Relaxed surfaces of Tl2CdSe2 (Ibam)

Miller indices refer to the conventional cell with roughly a = 6.9 Å, b = 12.0 Å, c = 6.8 Å. A slab's termination, or an adsorbate's site, needn't be the most stable one. Unless it was free, the lattice is the bulk crystal's, which may come from another functional.

A (010) slab (4 Cd, 8 Se and 8 Tl atoms), relaxed in r2SCAN+rVV10:
20
Lattice="6.6162 0 0 0 6.9769 0 0 0 24.7811" pbc="T T F"
Tl 3.308 1.084 7.353
Tl 0 5.893 7.353
Se 0 1.962 7.655
Se 3.308 5.015 7.655
Cd 1.654 3.488 9.076
Cd 4.962 3.488 9.076
Se 3.308 1.943 10.534
Se 0 5.034 10.534
Tl 0 1.155 11.02
Tl 3.308 5.822 11.02
Tl 3.308 2.334 13.761
Tl 0 4.643 13.761
Se 0 1.546 14.247
Se 3.308 5.431 14.247
Cd 1.654 0 15.705
Cd 4.962 0 15.705
Se 3.308 1.526 17.126
Se 0 5.45 17.126
Tl 0 2.404 17.428
Tl 3.308 4.572 17.428
